Relaxed crystal structures

Cs2Al7Sb5 (P-4m2), relaxed in HSE06:
{"group": "P-4m2", "cell": {"a": 7.651, "c": 7.63}, "sites": [["Cs", "2g", 0, 0.5, 0.2494], ["Al", "1a", 0, 0, 0], ["Al", "4j", 0.2426, 0, 0.2336], ["Al", "1b", 0.5, 0.5, 0], ["Al", "1c", 0.5, 0.5, 0.5], ["Sb", "1d", 0, 0, 0.5], ["Sb", "4k", 0.2495, 0.5, 0.7469]]}

CsAl3GeSb2 (P42/mmc), relaxed in HSE06:
{"group": "P4_2/mmc", "cell": {"a": 7.535, "c": 7.436}, "sites": [["Cs", "2c", 0, 0.5, 0], ["Al", "2e", 0, 0, 0.25], ["Al", "4k", 0.2748, 0.5, 0.5], ["Ge", "2f", 0.5, 0.5, 0.25], ["Sb", "4j", 0.2571, 0, 0]]}

KAl3GeSb2 (Pnnm), relaxed in HSE06:
{"group": "Pnnm", "cell": {"a": 11.986, "b": 14.316, "c": 4.364}, "sites": [["K", "4g", 0.205, 0.7447, 0.5], ["Ge", "4g", 0.0288, 0.5864, 0], ["Al", "4g", 0.2342, 0.5451, 0], ["Sb", "4g", 0.4218, 0.6655, 0], ["Al", "4g", 0.5141, 0.5872, 0.5], ["Sb", "4g", 0.7375, 0.5618, 0.5], ["Al", "4g", 0.9433, 0.6405, 0.5]]}

RbAl3GeSb2 (Ama2), relaxed in HSE06:
{"group": "Ama2", "cell": {"a": 7.505, "b": 10.535, "c": 10.583}, "sites": [["Rb", "4b", 0.25, 0.7585, 0.5], ["Ge", "4b", 0.25, 0.3796, 0.3707], ["Sb", "4b", 0.25, 0.6237, 0.1235], ["Sb", "4a", 0, 0, 0.2458], ["Al", "4b", 0.25, 0.878, 0.107], ["Al", "4b", 0.25, 0.1412, 0.369], ["Al", "4a", 0, 0, 0.7642]]}

Rb2AuAl5Sb6 (P-4m2), relaxed in r2SCAN:
{"group": "P-4m2", "cell": {"a": 7.621, "c": 7.726}, "sites": [["Rb", "2g", 0, 0.5, 0.2213], ["Au", "1a", 0, 0, 0], ["Sb", "4j", 0.2489, 0, 0.2546], ["Sb", "1b", 0.5, 0.5, 0], ["Sb", "1c", 0.5, 0.5, 0.5], ["Al", "1d", 0, 0, 0.5], ["Al", "4k", 0.2457, 0.5, 0.7421]]}

RbAl3SiSb2 (Ama2), relaxed in HSE06:
{"group": "Ama2", "cell": {"a": 7.496, "b": 10.477, "c": 10.524}, "sites": [["Rb", "4b", 0.25, 0.7612, 0.5], ["Si", "4b", 0.25, 0.3803, 0.3699], ["Sb", "4b", 0.25, 0.6238, 0.1238], ["Sb", "4a", 0, 0, 0.2447], ["Al", "4b", 0.25, 0.8788, 0.1044], ["Al", "4b", 0.25, 0.1433, 0.368], ["Al", "4a", 0, 0, 0.7663]]}

CsAl3SnSb2 (Ama2), relaxed in r2SCAN:
{"group": "Ama2", "cell": {"a": 7.647, "b": 10.923, "c": 10.883}, "sites": [["Cs", "4b", 0.25, 0.7485, 0.5], ["Sn", "4b", 0.25, 0.3736, 0.3723], ["Sb", "4b", 0.25, 0.625, 0.1236], ["Sb", "4a", 0, 0, 0.2518], ["Al", "4b", 0.25, 0.8762, 0.1198], ["Al", "4b", 0.25, 0.1292, 0.3738], ["Al", "4a", 0, 0, 0.7539]]}

KAl3GeAs2 (Ama2), relaxed in HSE06:
{"group": "Ama2", "cell": {"a": 7.003, "b": 10.106, "c": 10.021}, "sites": [["K", "4b", 0.25, 0.7407, 0.5], ["Ge", "4b", 0.25, 0.3721, 0.3733], ["As", "4b", 0.25, 0.6263, 0.1249], ["As", "4a", 0, 0, 0.2531], ["Al", "4b", 0.25, 0.8758, 0.1212], ["Al", "4b", 0.25, 0.1286, 0.3758], ["Al", "4a", 0, 0, 0.754]]}

CsRbAl6Ge2Sb4 (Pm), relaxed in HSE06:
{"group": "Pm", "cell": {"a": 7.476, "b": 7.513, "c": 7.475, "beta": 89.77}, "sites": [["Rb", "1b", 0.5085, 0.5, 0.4915], ["Cs", "1a", 0.9923, 0, 0.0039], ["Ge", "1b", -0.0005, 0.5, 0.7413], ["Ge", "1a", 0.2407, 0, 0.5004], ["Sb", "1b", 0.9964, 0.5, 0.2502], ["Sb", "1a", 0.7487, 0, 0.4983], ["Sb", "2c", 0.4949, 0.2503, 0.9963], ["Al", "1b", 0.2343, 0.5, 0.9794], ["Al", "1b", 0.7593, 0.5, 0.978], ["Al", "1a", 0.4782, 0, 0.7355], ["Al", "1a", 0.4775, 0, 0.2609], ["Al", "2c", 0.0136, 0.2502, 0.5142]]}

Rb2Al6Ge2Sb3As (Pm), relaxed in HSE06:
{"group": "Pm", "cell": {"a": 7.257, "b": 7.469, "c": 7.426, "beta": 90.07}, "sites": [["Rb", "1b", 0.503, 0.5, 0.4915], ["Rb", "1a", 1.0126, 0, 0.0137], ["Ge", "1b", 0.0042, 0.5, 0.7331], ["Ge", "1a", 0.2524, 0, 0.498], ["Sb", "1b", 1.0062, 0.5, 0.2528], ["As", "1a", 0.7603, 0, 0.4977], ["Sb", "2c", 0.5101, 0.2452, 0.9947], ["Al", "1b", 0.2443, 0.5, 0.9757], ["Al", "1b", 0.7708, 0.5, 0.9767], ["Al", "1a", 0.5039, 0, 0.7255], ["Al", "1a", 0.5029, 0, 0.268], ["Al", "2c", 0.0112, 0.2409, 0.5126]]}

CsRbAl6Ge2Sb4 (Pmn21), relaxed in HSE06:
{"group": "Pmn2_1", "cell": {"a": 4.413, "b": 14.515, "c": 12.066}, "sites": [["Cs", "2a", 0, 0.5061, 0.705], ["Rb", "2a", 0, 0.9949, 0.2909], ["Ge", "2a", 0, 0.3338, 0.0251], ["Ge", "2a", 0, 0.1628, 0.9699], ["Al", "2a", 0, 0.2938, 0.232], ["Al", "2a", 0, 0.202, 0.7642], ["Sb", "2a", 0, 0.412, 0.4232], ["Sb", "2a", 0, 0.0849, 0.5737], ["Al", "2a", 0, 0.6659, 0.0138], ["Al", "2a", 0, 0.8376, 0.9826], ["Sb", "2a", 0, 0.6945, 0.2364], ["Sb", "2a", 0, 0.8102, 0.7593], ["Al", "2a", 0, 0.6112, 0.44], ["Al", "2a", 0, 0.8907, 0.5549]]}

CsRbAl6Ge2Sb4 (C2/c), relaxed in HSE06:
{"group": "C2/c", "cell": {"a": 12.365, "b": 24.655, "c": 11.012, "beta": 105.65}, "sites": [["Rb", "8f", 0.2478, 0.9389, 0.7625], ["Cs", "4e", 0, 0.1786, 0.75], ["Cs", "4e", 0, 0.6944, 0.75], ["Al", "8f", 0.0444, 0.9396, 0.9751], ["Ge", "8f", 0.06, 0.0315, 0.8632], ["Ge", "8f", 0.9867, 0.8456, 0.8605], ["Al", "8f", 0.827, 0.1858, -0.0005], ["Sb", "8f", 0.8207, 0.2845, 0.8745], ["Sb", "8f", 0.7496, 0.0905, 0.8782], ["Sb", "8f", 0.5656, 0.9396, -0.0402], ["Al", "8f", 0.5489, 0.0421, 0.8676], ["Al", "8f", 0.5137, 0.838, 0.8684], ["Sb", "8f", 0.7981, 0.687, -0.0453], ["Al", "8f", 0.8093, 0.7908, 0.8665], ["Al", "8f", 0.7405, 0.5833, 0.8649]]}

RbAl3GeSb2 (C2/c), relaxed in HSE06:
{"group": "C2/c", "cell": {"a": 12.286, "b": 24.627, "c": 10.997, "beta": 105.39}, "sites": [["Rb", "8f", 0.2484, 0.9389, 0.7641], ["Rb", "4e", 0, 0.1769, 0.75], ["Rb", "4e", 0, 0.6954, 0.75], ["Al", "8f", 0.0451, 0.9393, 0.9753], ["Ge", "8f", 0.0595, 0.0315, 0.8629], ["Ge", "8f", 0.9869, 0.8454, 0.8605], ["Al", "8f", 0.8268, 0.1864, -0.0003], ["Sb", "8f", 0.8226, 0.2843, 0.8736], ["Sb", "8f", 0.7484, 0.0916, 0.8784], ["Sb", "8f", 0.5683, 0.9402, -0.0404], ["Al", "8f", 0.5479, 0.0428, 0.8677], ["Al", "8f", 0.5158, 0.8385, 0.8689], ["Sb", "8f", 0.7972, 0.687, -0.0484], ["Al", "8f", 0.8088, 0.7909, 0.8665], ["Al", "8f", 0.7395, 0.5833, 0.8636]]}
